Relaxed point defects in HfMo2O8 (P-31c)

Each is one defect in a periodic cell, named by the atoms that it adds and removes. Nearby atoms may have rearranged, and its site needn't be the most stable one. Unless it was free, the lattice is the bulk crystal's, which may come from another functional.

One O vacancy (Hf6Mo12O47, atomic moments summing to 1.7 μB), relaxed in r2SCAN+rVV10:
65
Lattice="-5.0343 -8.7196 0 -10.0686 0 0 0 0 -11.401" pbc="T T T"
Hf -0.066 -0.035 -11.212
Hf -5.116 -2.878 -11.095
O -11.1 -4.35 -10.753
O -11.02 -7.301 -10.742
O -8.519 -5.768 -10.665
O -5.977 -7.226 -10.16
O -0.979 -1.481 -10.095
O -6.042 -1.388 -10.052
O -6.038 -4.378 -10.037
O -13.545 -8.715 -9.949
O -3.455 -2.911 -9.876
Mo -11.788 -8.509 -9.668
Mo -7.01 -5.837 -9.7
Mo -11.755 -3.077 -9.685
O -8.516 -8.14 -9.101
O -12.827 -5.999 -9.052
O -8.733 -3.343 -9.084
O -11.476 -8.244 -8.016
O -7.266 -5.849 -8.012
O -11.467 -3.42 -8.045
Mo -8.326 -8.514 -7.446
Mo -13.112 -5.843 -7.37
Mo -8.385 -3.055 -7.442
O -6.608 -2.889 -7.289
O -4.036 -1.394 -7.159
O -6.583 -8.71 -7.091
O -4.044 -4.381 -7.118
O -9.081 -1.472 -6.98
O -14.138 -7.216 -6.862
O -9.097 -7.304 -6.39
O -11.607 -5.801 -6.421
O -9.069 -4.324 -6.392
Hf -4.954 -2.869 -6.064
Hf -9.984 -0.036 -5.828
Hf -9.872 -5.807 -5.215
O -5.977 -4.246 -4.969
O -5.82 -1.396 -4.912
O -3.338 -3.031 -4.78
O -5.968 -7.422 -4.667
O -10.859 -1.508 -4.689
O -13.391 -8.62 -4.563
O -10.842 -7.304 -4.176
O -10.883 -4.34 -4.171
O -8.171 -5.784 -4.108
Mo -6.331 -5.766 -4.106
Mo -1.75 -2.836 -3.975
Mo -6.676 -0.13 -3.986
O -8.178 -2.57 -3.426
O -3.348 -0.463 -3.4
O -4.537 -5.668 -3.173
O -1.947 -2.629 -2.293
O -6.671 -0.467 -2.314
O -11.867 -5.812 -1.693
Mo -8.305 -2.806 -1.747
Mo -3.337 -0.145 -1.728
Mo -3.601 -5.784 -1.631
O -9.219 -7.305 -1.52
O -9.244 -4.308 -1.533
O -6.693 -8.641 -1.126
O -6.677 -3.065 -1.03
O -9.219 -1.477 -0.969
O -14.196 -7.327 -0.92
O -4.204 -1.419 -0.822
O -4.119 -4.355 -0.713
Hf -10.183 -5.812 -0.477

One O vacancy (Hf6Mo12O47, charge -2), loosely relaxed in r2SCAN+rVV10:
65
Lattice="-5.0343 -8.7196 0 -10.0686 0 0 0 0 -11.401" pbc="T T T"
Hf -5.105 -2.915 -11.101
Hf -0.048 -0.043 -11.149
O -11.028 -7.33 -10.777
O -11.068 -4.353 -10.805
O -8.51 -5.804 -10.726
O -6.008 -7.252 -10.106
O -6.024 -4.412 -10.031
O -0.953 -1.536 -10.046
O -6.019 -1.423 -10.022
O -3.439 -2.906 -9.885
O -8.475 -0.011 -9.897
Mo -11.742 -8.531 -9.653
Mo -7.047 -5.848 -9.705
Mo -11.742 -3.132 -9.677
O -8.628 -8.163 -9.116
O -12.74 -5.881 -9.095
O -8.664 -3.459 -9.097
O -11.441 -8.211 -8.001
O -7.351 -5.888 -8.014
O -11.465 -3.498 -8.025
Mo -8.335 -8.474 -7.456
Mo -8.374 -3.078 -7.455
Mo -13.047 -5.771 -7.408
O -6.606 -2.887 -7.246
O -1.538 -0.003 -7.217
O -4.01 -4.338 -7.108
O -9.073 -1.47 -7.088
O -4.027 -1.351 -7.093
O -14.09 -7.172 -6.989
O -11.585 -5.799 -6.383
O -9.05 -7.284 -6.31
O -9.045 -4.305 -6.336
Hf -14.999 -8.705 -5.972
Hf -4.939 -2.855 -6.025
Hf -9.864 -5.791 -5.172
O -5.867 -4.299 -4.998
O -5.943 -7.342 -4.91
O -5.824 -1.407 -4.853
O -10.839 -1.463 -4.808
O -13.395 -8.607 -4.667
O -3.316 -2.982 -4.741
O -10.86 -7.298 -4.175
O -10.886 -4.282 -4.176
Mo -6.379 -5.791 -4.127
O -8.213 -5.748 -3.979
Mo -1.708 -2.747 -3.986
Mo -6.714 -0.119 -3.981
O -8.202 -2.535 -3.421
O -3.238 -0.435 -3.429
O -4.987 -5.77 -2.878
O -1.852 -2.482 -2.295
O -6.795 -0.411 -2.298
O -11.873 -5.858 -1.732
Mo -8.329 -2.81 -1.739
Mo -3.301 -0.184 -1.735
Mo -3.641 -5.819 -1.596
O -9.197 -7.353 -1.521
O -9.246 -4.331 -1.546
O -6.698 -8.668 -1.042
O -6.702 -3.052 -1.009
O -9.238 -1.512 -0.907
O -4.227 -1.45 -0.865
O -14.21 -7.368 -0.822
O -4.121 -4.333 -0.717
Hf -10.226 -5.848 -0.542

One O vacancy (Hf6Mo12O47, charge -1, atomic moments summing to 0.9 μB), loosely relaxed in r2SCAN+rVV10:
65
Lattice="-5.0343 -8.7196 0 -10.0686 0 0 0 0 -11.401" pbc="T T T"
Hf -0.042 -0.027 -11.155
Hf -5.083 -2.901 -11.129
O -11.039 -7.31 -10.765
O -11.058 -4.335 -10.779
O -8.513 -5.808 -10.708
O -6.003 -7.237 -10.111
O -6.017 -4.389 -10.064
O -0.956 -1.511 -10.051
O -5.998 -1.41 -10.037
O -3.438 -2.893 -9.877
O -8.473 -0.017 -9.896
Mo -11.743 -8.533 -9.667
Mo -7.029 -5.824 -9.716
Mo -11.743 -3.103 -9.676
O -8.635 -8.178 -9.102
O -12.758 -5.848 -9.091
O -8.651 -3.45 -9.097
O -11.442 -8.202 -8.021
O -7.316 -5.848 -8.029
O -11.442 -3.456 -8.034
Mo -8.341 -8.518 -7.453
Mo -8.357 -3.088 -7.454
Mo -13.059 -5.803 -7.405
O -6.592 -2.888 -7.253
O -1.543 -0.015 -7.233
O -4.001 -4.366 -7.081
O -9.068 -1.489 -7.091
O -4.027 -1.391 -7.093
O -14.083 -7.215 -7.007
O -11.578 -5.804 -6.411
O -9.044 -7.3 -6.344
O -9.037 -4.32 -6.349
Hf -4.948 -2.889 -6
Hf -9.979 -0.008 -5.969
Hf -9.865 -5.811 -5.193
O -5.9 -4.297 -4.981
O -5.939 -7.366 -4.916
O -10.834 -1.496 -4.817
O -5.814 -1.414 -4.845
O -13.392 -8.617 -4.676
O -3.317 -3.005 -4.72
O -10.86 -7.312 -4.181
O -10.869 -4.313 -4.174
Mo -6.404 -5.812 -4.125
O -8.239 -5.791 -3.99
Mo -1.695 -2.782 -3.994
Mo -6.717 -0.126 -3.993
O -8.227 -2.535 -3.419
O -3.24 -0.41 -3.418
O -4.976 -5.783 -2.876
O -1.817 -2.505 -2.311
O -6.798 -0.421 -2.312
O -11.862 -5.827 -1.718
Mo -8.324 -2.794 -1.736
Mo -3.297 -0.144 -1.733
Mo -3.624 -5.817 -1.605
O -9.22 -7.33 -1.524
O -9.234 -4.314 -1.534
O -6.689 -8.629 -1.054
O -6.69 -3.035 -1.03
O -9.241 -1.498 -0.915
O -4.207 -1.429 -0.883
O -14.161 -7.362 -0.806
O -4.084 -4.308 -0.736
Hf -10.216 -5.822 -0.524

One O vacancy (Hf6Mo12O47, charge +1, atomic moments summing to 0.8 μB), loosely relaxed in r2SCAN+rVV10:
65
Lattice="-5.0343 -8.7196 0 -10.0686 0 0 0 0 -11.401" pbc="T T T"
Hf -5.136 -2.85 -11.101
Hf -0.095 -0.081 -11.115
O -11.075 -7.285 -10.78
O -11.102 -4.372 -10.791
O -8.519 -5.801 -10.709
O -6.012 -7.244 -10.109
O -6.019 -4.39 -10.065
O -6.032 -1.388 -10.051
O -0.987 -1.538 -10.049
O -13.544 -8.704 -9.899
O -3.472 -2.941 -9.891
Mo -11.779 -8.501 -9.674
Mo -7.023 -5.824 -9.715
Mo -11.778 -3.143 -9.685
O -8.618 -8.166 -9.094
O -12.801 -5.867 -9.077
O -8.646 -3.445 -9.082
O -11.476 -3.496 -8.051
O -11.457 -8.192 -8.036
O -7.31 -5.845 -8.034
Mo -8.321 -8.494 -7.45
Mo -13.085 -5.8 -7.393
Mo -8.333 -3.097 -7.446
O -6.559 -8.692 -7.207
O -6.568 -2.906 -7.242
O -4.025 -4.362 -7.075
O -9.053 -1.495 -7.077
O -4.009 -1.375 -7.093
O -14.101 -7.206 -6.974
O -9.043 -7.277 -6.36
O -11.588 -5.802 -6.407
O -9.027 -4.326 -6.351
Hf -4.911 -2.841 -6.018
Hf -9.947 -0.047 -5.969
Hf -9.906 -5.805 -5.23
O -5.93 -4.303 -4.953
O -5.949 -7.355 -4.858
O -10.853 -1.475 -4.8
O -5.822 -1.426 -4.838
O -13.392 -8.6 -4.655
O -3.326 -3.03 -4.707
O -10.838 -7.31 -4.176
O -10.849 -4.303 -4.174
Mo -6.375 -5.803 -4.145
O -8.159 -5.797 -4.02
Mo -1.698 -2.783 -3.991
Mo -6.708 -0.12 -3.991
O -8.228 -2.528 -3.406
O -3.238 -0.422 -3.41
O -4.658 -5.782 -3.067
O -1.82 -2.528 -2.308
O -6.783 -0.408 -2.313
O -11.922 -5.829 -1.764
Mo -8.33 -2.786 -1.73
Mo -3.297 -0.159 -1.731
Mo -3.627 -5.821 -1.597
O -9.233 -7.348 -1.528
O -9.262 -4.3 -1.543
O -6.679 -8.615 -1.069
O -6.687 -3.065 -1.045
O -9.218 -1.458 -0.912
O -4.186 -1.472 -0.887
O -14.167 -7.273 -0.759
O -4.093 -4.397 -0.706
Hf -10.173 -5.828 -0.505

One O vacancy (Hf6Mo12O47, charge +2), loosely relaxed in r2SCAN+rVV10:
65
Lattice="-5.0343 -8.7196 0 -10.0686 0 0 0 0 -11.401" pbc="T T T"
Hf -4.933 -2.698 -11.26
O -8.348 -5.695 -10.702
O -10.773 -7.275 -10.555
O -10.954 -4.306 -10.62
O -5.797 -7.135 -10.361
O -13.402 -8.71 -10.232
O -0.932 -1.348 -10.22
O -3.366 -2.868 -9.973
O -5.844 -1.382 -9.994
Mo -11.703 -8.54 -9.685
Mo -11.655 -2.94 -9.704
Mo -7.305 -6.6 -9.629
O -8.286 -8.124 -9.066
O -12.967 -6.06 -9.072
O -8.786 -3.124 -9.104
O -6.956 -5.658 -8.272
O -11.59 -8.32 -8.004
O -11.447 -3.142 -8.033
Mo -13.305 -5.904 -7.41
Mo -8.522 -3.012 -7.431
Mo -8.427 -8.643 -7.281
O -4.174 -4.398 -7.188
O -6.757 -2.879 -7.166
O -4.21 -1.449 -7.187
O -4.253 -7.281 -6.866
O -9.242 -1.483 -6.838
O -1.76 -0.08 -6.716
O -9.19 -4.439 -6.555
O -11.784 -5.816 -6.472
O -9.23 -7.373 -6.421
Hf -5.082 -2.992 -5.993
Hf -9.972 -0.025 -5.604
Hf -10.114 -5.758 -5.292
O -5.95 -4.406 -4.888
O -3.323 -2.909 -4.924
O -5.766 -1.438 -4.833
O -5.892 -7.32 -4.473
O -10.849 -1.493 -4.474
O -8.347 0 -4.448
O -10.894 -7.322 -4.203
O -8.37 -5.846 -4.204
O -10.944 -4.341 -4.144
Mo -1.83 -2.832 -3.954
Mo -6.61 -5.776 -3.942
Mo -6.639 -0.177 -3.917
O -3.282 -0.234 -3.548
O -3.771 -5.435 -3.387
O -7.809 -2.761 -3.314
O -6.357 -5.579 -2.269
O -2.177 -2.654 -2.295
O -6.579 -0.453 -2.239
Mo -3.304 -0.031 -1.864
Mo -3.577 -5.72 -1.724
Mo -8.213 -2.913 -1.673
O -9.245 -4.352 -1.55
O -9.183 -7.233 -1.514
O -11.874 -5.798 -1.461
O -14.244 -7.34 -1.294
O -6.698 -8.629 -1.199
O -9.235 -1.525 -1.178
O -4.233 -1.357 -1.031
O -4.263 -4.416 -0.694
O -6.769 -3.095 -0.612
Hf -10.167 -5.767 -0.405
Hf -9.997 -0.035 -0.055

N in place of one O atom (Hf6Mo12NO47, charge -1), loosely relaxed in r2SCAN+rVV10:
66
Lattice="-5.0343 -8.7196 0 -10.0686 0 0 0 0 -11.401" pbc="T T T"
Hf -5.06 -8.703 -11.267
Hf -5.063 -2.914 -11.249
O -8.455 -5.802 -10.68
O -10.937 -7.318 -10.642
O -10.936 -4.306 -10.629
O -5.925 -7.216 -10.144
O -5.933 -4.373 -10.093
O -5.965 -1.457 -10.07
O -0.922 -1.439 -10.082
O -13.471 -8.715 -10.042
O -3.396 -2.908 -10.034
Mo -11.72 -8.595 -9.677
Mo -6.946 -5.804 -9.736
Mo -11.714 -3.018 -9.677
O -8.648 -8.263 -9.067
O -8.64 -3.384 -9.058
O -12.822 -5.831 -9.042
O -7.242 -5.84 -8.056
O -11.522 -8.326 -8.006
O -11.518 -3.29 -8.007
Mo -8.433 -8.565 -7.403
Mo -13.171 -5.812 -7.372
Mo -8.434 -3.06 -7.396
O -4.112 -4.371 -7.054
O -6.681 -2.894 -7.092
O -1.646 -0.017 -7.087
O -14.186 -7.241 -7.014
O -9.175 -1.479 -7.047
O -4.14 -1.421 -7.044
O -9.164 -7.289 -6.384
O -11.687 -5.805 -6.392
O -9.151 -4.338 -6.37
Hf -15.081 -8.701 -5.877
Hf -5.008 -2.933 -5.89
Hf -9.959 -5.818 -5.184
O -13.38 -8.691 -4.716
O -5.877 -7.347 -4.715
O -5.864 -4.307 -4.745
O -3.302 -2.942 -4.74
O -10.819 -1.5 -4.715
O -5.793 -1.419 -4.73
O -10.904 -7.308 -4.119
O -10.898 -4.33 -4.112
O -8.339 -5.816 -4.005
Mo -6.501 -5.818 -3.931
Mo -1.714 -2.79 -3.948
Mo -6.748 -0.131 -3.948
O -3.554 -5.802 -3.547
O -8.242 -2.603 -3.439
O -3.242 -0.316 -3.434
N -5.971 -5.807 -2.318
O -1.888 -2.506 -2.276
O -6.898 -0.425 -2.273
Mo -3.702 -5.809 -1.849
Mo -8.373 -2.823 -1.755
Mo -3.345 -0.076 -1.751
O -9.284 -7.276 -1.526
O -9.292 -4.332 -1.524
O -11.994 -5.805 -1.392
O -14.202 -7.398 -1.093
O -4.152 -4.234 -1.064
O -6.76 -8.625 -1.02
O -6.766 -3.002 -0.996
O -9.33 -1.517 -0.998
O -4.292 -1.374 -0.965
Hf -10.218 -5.807 -0.423

N in place of one O atom (Hf6Mo12NO47, charge +1), loosely relaxed in r2SCAN+rVV10:
66
Lattice="-5.0343 -8.7196 0 -10.0686 0 0 0 0 -11.401" pbc="T T T"
Hf -5.138 -2.829 -11.071
Hf -0.096 -0.059 -11.107
O -11.054 -7.281 -10.719
O -8.49 -5.784 -10.659
O -11.103 -4.346 -10.724
O -5.985 -7.222 -10.077
O -6.001 -4.364 -10.01
O -0.975 -1.5 -10.01
O -6.043 -1.378 -10.01
O -13.55 -8.7 -9.875
O -3.469 -2.894 -9.858
Mo -6.994 -5.805 -9.669
Mo -11.791 -8.493 -9.632
Mo -11.778 -3.098 -9.642
O -8.65 -8.129 -9.072
O -12.826 -5.901 -9.086
O -8.711 -3.48 -9.061
O -11.485 -8.194 -7.986
O -7.282 -5.83 -7.988
O -11.5 -3.458 -8.005
Mo -8.366 -8.5 -7.437
Mo -13.136 -5.824 -7.409
Mo -8.385 -3.118 -7.431
O -6.624 -2.872 -7.278
O -1.578 -0.031 -7.223
O -4.063 -4.374 -7.119
O -9.128 -1.527 -7.07
O -4.087 -1.373 -7.115
O -14.14 -7.237 -7.002
O -11.638 -5.805 -6.418
O -9.037 -7.272 -6.315
O -9.031 -4.358 -6.306
Hf -4.963 -2.861 -6.052
Hf -9.999 -0.06 -5.975
Hf -9.997 -5.819 -5.231
O -6.022 -4.407 -5.143
O -6.036 -7.283 -5.017
O -10.903 -1.454 -4.766
O -5.873 -1.484 -4.828
O -13.44 -8.654 -4.668
O -3.372 -2.994 -4.747
O -10.901 -7.348 -4.189
Mo -6.523 -5.804 -4.196
O -10.916 -4.311 -4.171
Mo -1.757 -2.782 -3.994
Mo -6.76 -0.165 -3.995
O -8.267 -5.802 -3.91
O -4.06 -5.739 -3.399
O -8.241 -2.563 -3.383
O -3.279 -0.372 -3.378
N -5.375 -5.74 -2.73
O -1.906 -2.538 -2.314
O -6.832 -0.437 -2.315
Mo -8.333 -2.775 -1.698
Mo -3.321 -0.127 -1.696
O -11.908 -5.807 -1.632
O -9.246 -7.316 -1.478
Mo -3.615 -5.797 -1.544
O -9.263 -4.28 -1.477
O -6.697 -8.61 -1.036
O -6.695 -3.04 -0.997
O -9.236 -1.444 -0.901
O -4.213 -1.439 -0.857
O -14.133 -7.284 -0.756
O -4.064 -4.363 -0.661
Hf -10.157 -5.805 -0.416

N in place of one O atom (Hf6Mo12NO47, charge +3, atomic moments summing to 1.5 μB), loosely relaxed in r2SCAN+rVV10:
66
Lattice="-5.0343 -8.7196 0 -10.0686 0 0 0 0 -11.401" pbc="T T T"
Hf -5.205 -2.967 -10.981
Hf -0.157 -0.256 -10.969
O -11.062 -4.408 -10.787
O -10.852 -7.348 -10.692
O -8.384 -5.81 -10.703
O -13.46 -8.619 -10.15
O -5.88 -7.326 -10.019
O -3.394 -2.932 -9.954
O -5.983 -4.485 -9.915
O -5.998 -1.445 -9.944
O -10.93 -1.639 -9.805
Mo -11.723 -8.526 -9.687
Mo -6.958 -5.949 -9.612
Mo -11.75 -3.254 -9.614
O -8.452 -8.053 -9.083
O -12.805 -5.818 -9.108
O -8.812 -3.435 -9.072
O -11.547 -8.191 -8.037
O -11.602 -3.692 -7.973
O -7.285 -5.886 -7.943
Mo -8.458 -3.072 -7.453
Mo -8.371 -8.463 -7.427
Mo -13.122 -5.738 -7.437
O -6.682 -2.885 -7.272
O -4.172 -1.311 -7.26
O -14.134 -7.178 -7.096
O -4.149 -4.357 -7.112
O -9.185 -1.471 -7.077
O -1.626 -0.008 -6.979
O -9.152 -7.254 -6.354
O -9.099 -4.311 -6.359
O -11.681 -5.84 -6.348
Hf -5.033 -2.782 -6.149
Hf -14.929 -8.654 -5.993
Hf -9.996 -5.785 -5.268
O -3.122 -2.742 -5.17
O -5.779 -7.057 -4.915
O -5.735 -1.342 -4.851
O -5.833 -4.195 -4.792
O -13.335 -8.569 -4.707
O -10.743 -1.301 -4.588
O -10.933 -4.059 -4.326
O -10.804 -7.231 -4.07
O -8.077 -5.726 -4.116
Mo -1.781 -2.567 -4.105
Mo -6.327 -5.695 -4.001
Mo -6.671 -0.067 -3.989
O -8.157 -2.599 -3.371
O -4.029 -5.35 -3.274
O -2.941 -0.807 -3.259
O -2.295 -3.14 -2.32
O -6.781 -0.446 -2.338
N -6.11 -6.506 -2.146
Mo -3.057 -4.79 -1.95
Mo -8.361 -2.791 -1.703
O -9.174 -7.423 -1.592
O -11.83 -5.93 -1.6
O -9.306 -4.306 -1.552
Mo -3.377 -0.317 -1.632
O -5.301 -6.91 -1.359
O -9.341 -1.434 -0.996
O -6.774 -3.094 -0.906
O -4.382 -1.564 -0.898
O -1.875 -0.262 -0.713
O -4.139 -4.485 -0.624
Hf -10.034 -5.89 -0.437

N in place of one O atom (Hf6Mo12NO47, atomic moments summing to 0.7 μB), loosely relaxed in r2SCAN+rVV10:
66
Lattice="-5.0343 -8.7196 0 -10.0686 0 0 0 0 -11.401" pbc="T T T"
Hf -5.038 -8.714 -11.214
Hf -5.038 -2.905 -11.23
O -10.911 -7.296 -10.661
O -8.356 -5.8 -10.66
O -10.895 -4.342 -10.627
O -5.868 -4.38 -10.067
O -3.338 -2.914 -10.077
O -0.872 -1.454 -10.057
O -8.371 -0.027 -10.065
O -5.864 -7.247 -10.033
O -5.875 -1.45 -10.039
Mo -11.665 -8.59 -9.688
Mo -6.865 -5.808 -9.68
Mo -11.671 -3.041 -9.682
O -8.621 -8.227 -9.106
O -12.93 -5.814 -9.078
O -8.646 -3.327 -9.065
O -11.498 -8.294 -8.02
O -7.204 -5.782 -8.01
O -11.526 -3.317 -8.008
Mo -8.468 -8.526 -7.438
Mo -13.289 -5.791 -7.414
Mo -8.487 -3.04 -7.395
O -6.734 -8.696 -7.058
O -4.207 -4.336 -7.085
O -4.18 -1.392 -7.09
O -4.223 -7.221 -7.038
O -6.74 -2.918 -7.007
O -9.216 -1.452 -7.047
O -9.234 -7.245 -6.459
O -11.807 -5.795 -6.425
O -9.255 -4.325 -6.424
Hf -5.052 -8.701 -5.874
Hf -5.012 -2.846 -5.926
Hf -10.098 -5.805 -5.282
O -13.43 -8.672 -4.717
O -5.945 -7.346 -4.665
N -5.96 -4.367 -4.692
O -3.385 -2.981 -4.693
O -10.879 -1.504 -4.735
O -5.804 -1.413 -4.69
O -10.959 -7.304 -4.171
O -8.41 -5.83 -4.137
O -10.957 -4.319 -4.138
Mo -6.632 -5.866 -3.893
Mo -1.768 -2.783 -3.945
Mo -6.796 -0.121 -3.945
O -3.703 -5.838 -3.434
O -8.205 -2.542 -3.432
O -3.171 -0.333 -3.437
O -1.893 -2.523 -2.263
O -6.937 -0.336 -2.258
O -6.261 -5.719 -2.224
Mo -3.488 -5.812 -1.745
Mo -8.339 -2.778 -1.75
Mo -3.288 -0.11 -1.749
O -9.198 -7.293 -1.527
O -11.792 -5.8 -1.492
O -9.212 -4.316 -1.525
O -6.709 -8.624 -1.006
O -14.212 -7.292 -0.986
O -4.151 -4.309 -1.03
O -6.73 -2.944 -0.986
O -9.314 -1.481 -1.004
O -4.254 -1.405 -0.987
Hf -10.063 -5.808 -0.388

N in place of one O atom (Hf6Mo12NO47, charge +2, atomic moments summing to 0.7 μB), loosely relaxed in r2SCAN+rVV10:
66
Lattice="-5.0343 -8.7196 0 -10.0686 0 0 0 0 -11.401" pbc="T T T"
Hf -5.061 -2.964 -10.98
O -8.32 -5.883 -10.921
O -5.749 -7.323 -10.576
O -10.88 -4.433 -10.604
O -10.785 -7.367 -10.458
O -8.373 -0.06 -10.528
O -0.908 -1.47 -10.343
Mo -6.998 -6.333 -9.926
O -3.307 -3.017 -9.924
O -5.919 -1.484 -9.861
Mo -11.815 -8.641 -9.713
Mo -11.596 -3.039 -9.722
N -6.078 -4.645 -9.54
O -13.108 -6.055 -9.079
O -8.754 -2.92 -9.084
O -7.891 -7.608 -8.786
O -6.521 -5.112 -8.396
O -11.973 -8.371 -8.044
O -11.332 -3.159 -8.05
Mo -13.32 -5.884 -7.4
Mo -8.546 -2.875 -7.396
O -4.131 -1.301 -7.409
Mo -8.324 -8.491 -7.233
O -4.098 -4.323 -7.199
O -6.787 -2.711 -7.142
O -4.316 -7.186 -6.757
O -9.115 -4.414 -6.651
O -9.327 -1.424 -6.679
O -11.743 -5.821 -6.543
O -1.777 -0.043 -6.439
O -9.299 -7.371 -6.347
Hf -5.011 -2.834 -6.113
Hf -14.993 -8.65 -5.43
Hf -10.101 -5.651 -5.338
O -5.856 -4.268 -4.992
O -3.272 -2.765 -5.033
O -5.722 -1.24 -5.025
O -13.299 -8.631 -4.366
O -5.854 -7.15 -4.374
O -8.311 -5.725 -4.327
O -10.922 -4.161 -4.284
O -0.781 -1.321 -4.201
O -10.849 -7.145 -4.125
Mo -6.575 -5.572 -3.978
Mo -6.518 -0.057 -3.958
Mo -1.866 -2.716 -3.934
O -7.697 -2.999 -3.351
O -3.499 -0.559 -3.433
O -3.867 -5.318 -3.345
O -6.451 -5.339 -2.283
O -2.289 -2.818 -2.286
O -6.378 -0.517 -2.329
Mo -3.696 -5.8 -1.726
Mo -8.199 -3.161 -1.738
Mo -3.492 -0.302 -1.749
O -9.3 -4.564 -1.623
O -9.33 -7.466 -1.461
O -4.351 -7.448 -1.523
O -11.997 -5.966 -1.432
O -9.249 -1.742 -1.384
O -1.801 -0.118 -1.231
O -4.308 -1.605 -0.786
O -4.373 -4.631 -0.551
O -6.85 -3.176 -0.556
Hf -10.268 -5.935 -0.444
Hf -10.029 -0.259 -0.306

Nb in place of one Mo atom (Hf6Mo11NbO48, charge -1), loosely relaxed in r2SCAN+rVV10:
66
Lattice="-5.0343 -8.7196 0 -10.0686 0 0 0 0 -11.401" pbc="T T T"
Hf -5.085 -8.711 -11.229
Hf -5.084 -2.907 -11.237
O -10.992 -7.319 -10.699
O -8.501 -5.816 -10.693
O -10.993 -4.326 -10.681
O -5.968 -7.241 -10.109
O -5.965 -4.399 -10.147
O -0.956 -1.471 -10.098
O -5.986 -1.448 -10.078
O -3.437 -2.917 -9.994
O -8.467 -0.01 -9.995
Mo -6.989 -5.812 -9.753
Mo -11.743 -8.584 -9.689
Mo -11.747 -3.051 -9.689
O -8.623 -8.245 -9.09
O -12.814 -5.82 -9.055
O -8.631 -3.374 -9.094
O -7.278 -5.78 -8.073
O -11.498 -8.295 -8.03
O -11.509 -3.331 -8.027
Mo -8.41 -8.569 -7.428
Mo -13.145 -5.812 -7.378
Mo -8.404 -3.063 -7.431
O -6.648 -2.891 -7.132
O -9.136 -1.483 -7.074
O -4.107 -1.429 -7.08
O -1.621 -0.003 -7.116
O -14.163 -7.24 -7.02
O -4.088 -4.376 -7.045
O -9.15 -7.303 -6.406
O -11.659 -5.809 -6.406
O -9.138 -4.325 -6.396
Hf -15.061 -8.708 -5.896
Hf -4.994 -2.929 -5.901
Hf -9.901 -5.814 -5.204
O -10.805 -1.535 -4.773
O -5.766 -1.392 -4.762
O -13.36 -8.685 -4.727
O -5.862 -7.408 -4.7
O -5.871 -4.26 -4.746
O -3.295 -2.958 -4.73
O -10.89 -7.282 -4.141
O -10.885 -4.354 -4.127
O -8.281 -5.825 -4.044
Mo -1.69 -2.808 -3.971
Mo -6.722 -0.11 -3.97
Nb -6.401 -5.825 -3.852
O -3.789 -5.816 -3.519
O -8.263 -2.578 -3.433
O -3.24 -0.336 -3.431
O -1.831 -2.506 -2.297
O -6.863 -0.402 -2.294
O -5.946 -5.802 -2.066
Mo -3.726 -5.809 -1.799
Mo -8.382 -2.805 -1.751
Mo -3.34 -0.086 -1.751
O -9.282 -7.282 -1.544
O -11.996 -5.812 -1.5
O -9.292 -4.325 -1.529
O -6.749 -8.614 -1.036
O -14.179 -7.376 -0.994
O -4.106 -4.227 -1.016
O -6.76 -2.986 -1.024
O -9.319 -1.494 -0.982
O -4.27 -1.387 -0.952
Hf -10.238 -5.812 -0.466

Nb in place of one Mo atom (Hf6Mo11NbO48, charge +1), loosely relaxed in r2SCAN+rVV10:
66
Lattice="-5.0343 -8.7196 0 -10.0686 0 0 0 0 -11.401" pbc="T T T"
Hf -0.081 -0.087 -11.172
Hf -5.143 -2.83 -11.064
O -11.045 -7.288 -10.719
O -8.445 -5.762 -10.693
O -11.158 -4.438 -10.686
O -5.959 -7.269 -10.09
O -0.972 -1.545 -10.128
O -5.958 -4.417 -10.036
O -6.036 -1.369 -10.024
O -13.553 -8.711 -9.918
O -3.476 -2.923 -9.845
Mo -6.955 -5.846 -9.684
Mo -11.78 -3.12 -9.664
Mo -11.8 -8.489 -9.636
O -8.556 -8.039 -9.059
O -12.834 -6 -9.096
O -8.716 -3.441 -9.073
O -11.489 -8.209 -7.986
O -7.233 -5.808 -8.001
O -11.469 -3.426 -8.024
Mo -8.32 -3.109 -7.453
Mo -8.259 -8.45 -7.431
Mo -13.067 -5.838 -7.412
O -6.546 -2.881 -7.373
O -6.504 -8.694 -7.219
O -3.954 -4.362 -7.164
O -3.97 -1.332 -7.151
O -9.016 -1.512 -7.044
O -14.079 -7.201 -6.885
O -11.53 -5.791 -6.467
O -8.933 -7.255 -6.275
O -8.975 -4.336 -6.316
Hf -4.902 -2.837 -6.139
Hf -9.934 -0.079 -5.916
Hf -9.938 -5.794 -5.245
O -5.917 -4.36 -5.225
O -5.828 -1.447 -4.947
O -5.955 -7.438 -4.835
O -3.356 -3.032 -4.77
O -10.868 -1.535 -4.808
O -13.392 -8.662 -4.589
O -10.858 -7.324 -4.215
O -10.91 -4.355 -4.152
Nb -6.173 -5.774 -4.131
Mo -1.747 -2.819 -4.009
Mo -6.67 -0.166 -4.022
O -8.196 -5.807 -3.918
O -8.223 -2.611 -3.399
O -3.334 -0.41 -3.395
O -4.423 -5.658 -3.127
O -7.498 -5.454 -2.655
O -6.652 -0.501 -2.354
O -1.913 -2.538 -2.335
O -11.857 -5.832 -1.69
Mo -8.326 -2.819 -1.717
Mo -3.322 -0.156 -1.716
Mo -3.54 -5.774 -1.554
O -9.281 -7.37 -1.465
O -9.449 -4.172 -1.418
O -6.681 -8.603 -1.104
O -6.698 -3.097 -0.977
O -9.132 -1.389 -0.981
O -14.176 -7.232 -0.795
O -4.165 -1.483 -0.844
O -4.046 -4.38 -0.653
Hf -10.114 -5.819 -0.408
